Relaxed structures: P63/mmc C(0001) on R3c BaB2O4(11-20)

18 cells of C(0001) on 1 of BaB2O4(11-20), with [01-10] along [1-10-1]; the film is strained by −1.8% and −2.5% in the plane and −0.1% along its normal. The learned potential PET-MAD placed the film on the substrate, for up to three pairs of terminations. DFT then relaxed up to 6 Å on each side of the interface, with the rest of the substrate held and the rest of the film rigid, and the same atoms of each slab alone.

The interface (36 B, 18 Ba, 144 C and 72 O atoms), relaxed in r2SCAN+rVV10:
270
Lattice="8.3411 0 0 -2.1514 10.797 0 0 0 44.8" pbc="T T F"
O 5.578 8.431 6.985
Ba -0.636 7.103 7.418
O -0.618 10.647 7.375
Ba 6.506 3.115 7.718
O 5.524 5.43 7.687
Ba 1.855 10.385 8.027
O 4.082 2.242 8.052
O 2.054 3.553 8.234
B 5.395 8.79 8.209
O 3.407 6.454 8.296
B 1.131 0.348 8.505
O 0.046 4.83 8.533
B 4.643 5.866 8.573
O 0.004 1.175 8.739
O 4.317 9.533 8.734
B 3.18 2.916 8.752
O 1.543 7.83 8.942
B 1.162 4.283 9.01
B 2.643 7.137 9.234
O 6.329 8.364 9.226
O 1.932 0.086 9.675
B -0.314 1.725 9.994
O 4.955 5.728 9.957
B 4.137 9.82 10.095
O 6.964 2.502 10.16
O 3.327 3.002 10.156
O 1.417 4.383 10.403
O 3.006 10.383 10.498
O 3.107 7.092 10.584
B 6.253 8.663 10.579
B 1.716 0.645 10.93
O 0.563 1.449 11.039
B 2.45 3.671 11.029
B 4.254 6.38 10.992
O 5.174 9.483 10.97
Ba -1.052 5.355 11.376
O -1.251 8.177 11.477
Ba 4.973 1.824 11.93
Ba 1.279 8.723 11.875
O 2.494 0.447 11.972
O 4.707 6.327 12.233
O 2.626 3.584 12.341
O 6.796 3.584 13.203
O 0.537 6.327 13.31
Ba 0.788 1.935 13.622
Ba 5.424 8.841 13.671
O 6.514 0.51 13.796
O 2.936 8.188 14.125
Ba 3.068 5.41 14.155
B 6.616 3.793 14.493
B 0.094 6.498 14.54
O 0.98 9.452 14.549
O 4.527 1.534 14.605
B 5.756 0.861 14.817
O -1.105 7.154 14.862
O 5.51 4.464 15.026
B 2.125 8.758 14.995
O -1.125 10.516 14.983
O 2.614 2.745 15.419
O 7.547 3.296 15.428
B 0.003 9.975 15.402
B 3.706 2.036 15.628
O 0.848 6.035 15.648
O 6.094 0.636 16.162
B 6.801 7.435 16.182
B 5.249 4.576 16.408
O 5.709 8.144 16.391
O 2.301 8.695 16.382
B 7.371 3.36 16.814
O 4.121 5.117 16.827
O 0.264 9.862 16.784
O 4.141 1.756 16.948
B 0.51 6.259 16.993
O -0.719 6.933 17.205
B 5.34 1.099 17.27
O 6.227 4.053 17.261
B 1.369 9.191 17.317
Ba 8.315 0.011 17.655
O -0.159 2.789 17.685
O 1.267 5.908 18.014
Ba 2.329 3.443 18.139
Ba 3.882 7.334 18.188
O 5.783 0.929 18.5
O 1.55 8.982 18.608
O 5.72 8.982 19.469
O 1.612 0.929 19.577
O 5.59 5.852 19.835
Ba 6.51 3.34 19.937
Ba -0.283 7.255 19.869
O 3.977 2.793 20.332
Ba 2.032 10.771 20.428
B 1.145 0.982 20.814
O 2.076 4.139 20.823
O 3.687 6.888 20.788
B 5.534 9.077 20.78
B 4.822 6.058 20.884
O 0.011 1.718 21.208
B 3.131 3.289 21.218
O -0.109 5.02 21.284
O 4.513 9.818 21.395
O 1.716 7.897 21.638
B 1.024 4.465 21.688
O 6.383 8.39 21.667
B 2.783 7.127 21.819
O 1.818 0.315 21.857
O 5.025 5.478 22.133
B 7.87 1.775 22.548
O 3.171 2.962 22.564
O 6.763 2.472 22.817
B 4.227 9.714 22.779
O 1.187 4.174 23.047
O 3.081 6.553 23.068
B 6.22 8.322 23.068
B 1.511 0.5 23.237
O 3.105 10.268 23.234
B 4.205 5.717 23.287
O 0.284 1.111 23.507
B 2.249 3.416 23.572
O 5.096 8.972 23.576
Ba 7.1 5.009 23.814
O -1.234 7.648 23.792
O 2.385 0.088 24.139
Ba 1.203 8.567 24.057
Ba 4.605 1.746 24.353
O 4.585 5.179 24.412
O 2.417 3.072 24.803
C 5.534 7.506 27.033
C 6.222 8.711 27.02
C -0.72 6.302 27.138
C 6.231 6.303 27.124
C -0.028 7.507 27.098
C 1.363 7.502 27.143
C 4.147 7.505 27.071
C -0.731 8.71 27.071
C 2.057 8.708 27.149
C 3.446 8.708 27.085
C 4.136 9.912 27.118
C 5.523 9.912 27.087
C 0.021 0.314 27.215
C 2.071 6.303 27.212
C 3.458 6.305 27.198
C -0.042 9.91 27.184
C 1.346 9.906 27.219
C 1.407 0.31 27.271
C 4.188 0.31 27.324
C 5.578 0.306 27.268
C 6.271 1.509 27.344
C 7.66 1.509 27.317
C -0.699 3.907 27.344
C -0.009 5.109 27.267
C 1.38 5.104 27.316
C 4.156 5.111 27.323
C 5.543 5.107 27.279
C 2.092 1.507 27.417
C 3.481 1.506 27.445
C 0.01 2.709 27.392
C 5.562 2.708 27.422
C 2.083 3.913 27.446
C 6.253 3.913 27.356
C 1.395 2.708 27.45
C 4.172 2.713 27.483
C 3.469 3.915 27.458
C -0.157 7.525 30.523
C 2.626 7.527 30.537
C 4.014 7.526 30.53
C 6.796 7.527 30.515
C 0.535 8.727 30.531
C 1.923 8.726 30.535
C 4.706 8.728 30.516
C 6.094 8.727 30.512
C 2.671 0.328 30.648
C 4.059 0.326 30.648
C 6.841 0.332 30.624
C 8.23 0.329 30.624
C -0.144 5.126 30.634
C 6.808 5.129 30.629
C 0.547 6.326 30.573
C 1.936 6.326 30.584
C 4.717 6.327 30.575
C 6.106 6.327 30.563
C -1.558 9.929 30.56
C -0.169 9.925 30.572
C 2.614 9.927 30.575
C 4.002 9.927 30.564
C 0.578 1.529 30.691
C 1.966 1.525 30.706
C 4.747 1.528 30.702
C 6.135 1.528 30.687
C -0.129 2.727 30.709
C 2.654 2.728 30.736
C 4.043 2.727 30.733
C 6.824 2.731 30.707
C 0.561 3.929 30.696
C 1.95 3.927 30.712
C 4.73 3.93 30.705
C 6.118 3.928 30.69
C 2.639 5.129 30.657
C 4.027 5.127 30.652
C -0.02 0.362 33.976
C 1.37 0.36 33.976
C 4.151 0.362 33.976
C 5.54 0.36 33.976
C 2.058 1.562 33.976
C 3.448 1.56 33.976
C 6.229 1.562 33.976
C 7.618 1.56 33.976
C -0.034 2.761 33.976
C 1.355 2.76 33.976
C 4.136 2.761 33.976
C 5.526 2.76 33.976
C -0.737 3.959 33.976
C 2.044 3.961 33.976
C 3.433 3.959 33.976
C 6.214 3.961 33.976
C -0.049 5.161 33.976
C 1.34 5.159 33.976
C 4.122 5.161 33.976
C 5.511 5.159 33.976
C -0.752 6.359 33.976
C 2.029 6.36 33.976
C 3.418 6.359 33.976
C 6.2 6.36 33.976
C -0.064 7.56 33.976
C 1.326 7.559 33.976
C 4.107 7.56 33.976
C 5.496 7.559 33.976
C -0.767 8.758 33.976
C 2.014 8.76 33.976
C 3.404 8.758 33.976
C 6.185 8.76 33.976
C -0.078 9.959 33.976
C 1.311 9.958 33.976
C 4.092 9.959 33.976
C 5.482 9.958 33.976
C 0.01 0.372 37.505
C 2.791 0.373 37.504
C 4.181 0.372 37.505
C 6.962 0.373 37.504
C 0.699 1.573 37.504
C 2.088 1.571 37.505
C 4.869 1.573 37.504
C 6.258 1.571 37.505
C -0.005 2.771 37.505
C 2.777 2.772 37.504
C 4.166 2.771 37.505
C 6.947 2.772 37.504
C 0.684 3.972 37.504
C 2.073 3.971 37.505
C 4.855 3.972 37.504
C 6.244 3.971 37.505
C -0.019 5.17 37.505
C 2.762 5.172 37.504
C 4.151 5.17 37.505
C 6.932 5.172 37.504
C 0.669 6.371 37.504
C 2.059 6.37 37.505
C 4.84 6.371 37.504
C 6.229 6.37 37.505
C -1.423 7.571 37.504
C -0.034 7.57 37.505
C 2.747 7.571 37.504
C 4.136 7.57 37.505
C 0.655 8.771 37.504
C 2.044 8.769 37.505
C 4.825 8.771 37.504
C 6.214 8.769 37.505
C -1.438 9.97 37.504
C -0.049 9.969 37.505
C 2.733 9.97 37.504
C 4.122 9.969 37.505

The slab of R3c BaB2O4(11-20) alone (36 B, 18 Ba and 72 O atoms), relaxed in r2SCAN+rVV10:
126
Lattice="8.3411 0 0 -2.1514 10.797 0 0 0 32" pbc="T T F"
O 5.578 8.431 7.082
Ba -0.636 7.103 7.515
O -0.618 10.647 7.471
Ba 6.506 3.115 7.815
O 5.524 5.43 7.784
O 4.082 2.242 8.148
Ba 1.855 10.385 8.124
O 2.054 3.553 8.331
B 5.395 8.79 8.305
O 3.407 6.454 8.393
B 1.131 0.348 8.602
O 0.046 4.83 8.63
B 4.643 5.866 8.669
O 0.004 1.175 8.836
B 3.18 2.916 8.848
O 4.317 9.533 8.831
O 1.543 7.83 9.039
B 1.162 4.283 9.107
B 2.643 7.137 9.331
O 6.329 8.364 9.322
O 1.932 0.086 9.771
B -0.314 1.725 10.091
O 4.955 5.728 10.054
B 4.137 9.82 10.191
O 6.964 2.502 10.257
O 3.327 3.002 10.252
O 1.417 4.383 10.5
O 3.006 10.383 10.595
O 3.107 7.092 10.681
B 6.253 8.663 10.676
B 1.716 0.645 11.026
O 0.563 1.449 11.136
B 2.45 3.671 11.126
B 4.254 6.38 11.088
O 5.174 9.483 11.067
Ba -1.052 5.355 11.473
O -1.251 8.177 11.574
Ba 4.973 1.824 12.026
Ba 1.279 8.723 11.972
O 2.494 0.447 12.069
O 4.707 6.327 12.33
O 2.626 3.584 12.438
O 6.796 3.584 13.299
O 0.537 6.327 13.406
Ba 0.788 1.935 13.719
Ba 5.424 8.841 13.768
O 6.514 0.51 13.893
O 2.936 8.188 14.222
Ba 3.068 5.41 14.252
B 6.616 3.793 14.589
B 0.094 6.498 14.637
O 0.98 9.452 14.646
O 4.527 1.534 14.702
B 5.756 0.861 14.914
O -1.105 7.154 14.959
O 5.51 4.464 15.123
B 2.125 8.758 15.092
O -1.125 10.516 15.079
O 2.614 2.745 15.515
O 7.547 3.296 15.525
B 0.003 9.975 15.499
B 3.706 2.036 15.725
O 0.848 6.035 15.745
O 6.094 0.636 16.259
B 6.801 7.435 16.279
B 5.249 4.576 16.505
O 5.709 8.144 16.488
O 2.301 8.695 16.479
B 7.371 3.36 16.911
O 4.121 5.117 16.924
O 0.264 9.862 16.881
O 4.141 1.756 17.045
B 0.51 6.259 17.089
O -0.719 6.933 17.302
B 5.34 1.099 17.366
O 6.227 4.053 17.357
B 1.369 9.191 17.414
Ba 8.315 0.011 17.752
O -0.159 2.789 17.782
O 1.267 5.908 18.111
Ba 2.329 3.443 18.235
Ba 3.882 7.334 18.285
O 5.783 0.929 18.597
O 1.55 8.982 18.704
O 5.72 8.982 19.566
O 1.612 0.929 19.673
O 5.591 5.846 19.932
Ba 6.521 3.326 20.033
Ba -0.272 7.237 19.972
O 4.001 2.768 20.444
Ba 2.045 10.759 20.535
B 1.155 0.979 20.914
O 2.093 4.095 20.936
O 3.669 6.859 20.878
B 5.547 9.075 20.878
B 4.818 6.047 20.979
O 0.008 1.692 21.316
B 3.16 3.262 21.337
O -0.084 4.986 21.389
O 4.516 9.792 21.505
B 1.046 4.426 21.802
O 1.721 7.894 21.761
O 6.423 8.405 21.751
O 1.855 0.33 21.949
B 2.785 7.113 21.924
O 5.038 5.48 22.229
B 7.881 1.735 22.664
O 3.22 2.958 22.688
O 6.775 2.429 22.95
B 4.254 9.68 22.895
O 1.212 4.136 23.161
O 3.095 6.543 23.171
B 6.271 8.311 23.151
B 1.542 0.471 23.331
B 4.229 5.719 23.396
O 3.139 10.232 23.375
O 0.309 1.065 23.609
B 2.284 3.394 23.701
O 5.136 8.932 23.669
Ba 7.109 4.99 23.871
O -1.165 7.636 23.855
O 2.426 0.038 24.217
Ba 1.257 8.524 24.197
Ba 4.59 1.719 24.502
O 4.627 5.195 24.52
O 2.458 3.047 24.93

The strained slab of P63/mmc C(0001) alone (144 C atoms), relaxed in r2SCAN+rVV10:
144
Lattice="8.3411 0 0 -2.1514 10.797 0 0 0 24" pbc="T T F"
C 1.915 4.074 7.027
C 3.303 4.069 7.026
C 6.085 4.071 7.027
C 7.473 4.07 7.027
C -0.173 5.272 7.023
C 1.214 5.276 7.021
C 3.996 5.271 7.021
C 5.384 5.274 7.024
C -0.16 2.873 7.107
C 1.229 2.869 7.106
C 4.01 2.872 7.104
C 5.397 2.868 7.107
C -0.879 6.468 7.098
C 1.906 6.477 7.098
C 3.293 6.469 7.099
C 6.074 6.476 7.098
C 1.933 1.673 7.225
C 3.321 1.673 7.226
C 6.103 1.674 7.224
C 7.492 1.673 7.225
C -0.192 7.669 7.215
C 1.196 7.668 7.215
C 3.977 7.671 7.214
C 5.364 7.668 7.215
C 1.241 0.474 7.327
C 4.021 0.474 7.327
C 5.41 0.474 7.328
C 8.193 0.475 7.326
C -0.895 8.866 7.32
C 1.888 8.866 7.321
C 3.276 8.868 7.321
C 6.058 8.865 7.323
C -0.205 10.071 7.365
C 1.183 10.065 7.364
C 3.965 10.072 7.364
C 5.354 10.066 7.365
C -0.249 2.855 10.506
C 2.534 2.857 10.506
C 3.923 2.853 10.506
C 6.703 2.854 10.507
C 0.44 4.057 10.454
C 1.828 4.054 10.454
C 4.612 4.056 10.454
C 6 4.053 10.454
C -0.264 5.256 10.451
C 2.52 5.256 10.452
C 3.907 5.255 10.453
C 6.689 5.257 10.451
C 0.427 6.457 10.5
C 1.816 6.455 10.498
C 4.597 6.458 10.499
C 5.986 6.456 10.499
C 2.546 0.461 10.644
C 3.935 0.454 10.643
C 6.718 0.458 10.644
C 8.106 0.458 10.643
C 0.456 1.659 10.582
C 1.843 1.658 10.582
C 4.625 1.655 10.581
C 6.011 1.654 10.581
C -0.278 7.653 10.574
C 2.502 7.658 10.573
C 3.89 7.654 10.574
C 6.675 7.657 10.574
C 0.408 8.855 10.638
C 1.796 8.854 10.639
C 4.582 8.855 10.638
C 5.97 8.853 10.639
C -1.683 10.056 10.665
C -0.294 10.054 10.665
C 2.49 10.053 10.665
C 3.876 10.053 10.666
C 1.276 0.476 13.909
C 4.057 0.477 13.909
C 5.447 0.476 13.909
C 8.228 0.477 13.909
C 1.965 1.677 13.909
C 3.354 1.676 13.909
C 6.135 1.677 13.909
C 7.524 1.676 13.909
C -0.128 2.877 13.909
C 1.261 2.875 13.909
C 4.043 2.877 13.909
C 5.432 2.875 13.909
C 1.95 4.077 13.909
C 3.339 4.075 13.909
C 6.12 4.077 13.909
C 7.51 4.075 13.909
C -0.143 5.276 13.909
C 1.247 5.275 13.909
C 4.028 5.276 13.909
C 5.417 5.275 13.909
C -0.846 6.474 13.909
C 1.935 6.476 13.909
C 3.325 6.474 13.909
C 6.106 6.476 13.909
C -0.157 7.676 13.909
C 1.232 7.674 13.909
C 4.013 7.676 13.909
C 5.403 7.674 13.909
C -0.861 8.874 13.909
C 1.921 8.875 13.909
C 3.31 8.874 13.909
C 6.091 8.875 13.909
C -0.172 10.075 13.909
C 1.217 10.073 13.909
C 3.998 10.075 13.909
C 5.388 10.073 13.909
C -0.084 0.487 17.438
C 2.698 0.488 17.437
C 4.087 0.487 17.438
C 6.868 0.488 17.437
C 0.605 1.688 17.437
C 1.994 1.687 17.438
C 4.776 1.688 17.437
C 6.165 1.687 17.438
C -0.098 2.886 17.438
C 2.683 2.888 17.437
C 4.072 2.886 17.438
C 6.854 2.888 17.437
C 0.59 4.087 17.437
C 1.98 4.086 17.438
C 4.761 4.087 17.437
C 6.15 4.086 17.438
C -0.113 5.286 17.438
C 2.668 5.287 17.437
C 4.058 5.286 17.438
C 6.839 5.287 17.437
C 0.576 6.487 17.437
C 1.965 6.485 17.438
C 4.746 6.487 17.437
C 6.135 6.485 17.438
C -1.517 7.686 17.437
C -0.128 7.685 17.438
C 2.654 7.686 17.437
C 4.043 7.685 17.438
C 0.561 8.886 17.437
C 1.95 8.885 17.438
C 4.732 8.886 17.437
C 6.121 8.885 17.438
C -1.532 10.086 17.437
C -0.142 10.084 17.438
C 2.639 10.086 17.437
C 4.028 10.084 17.438
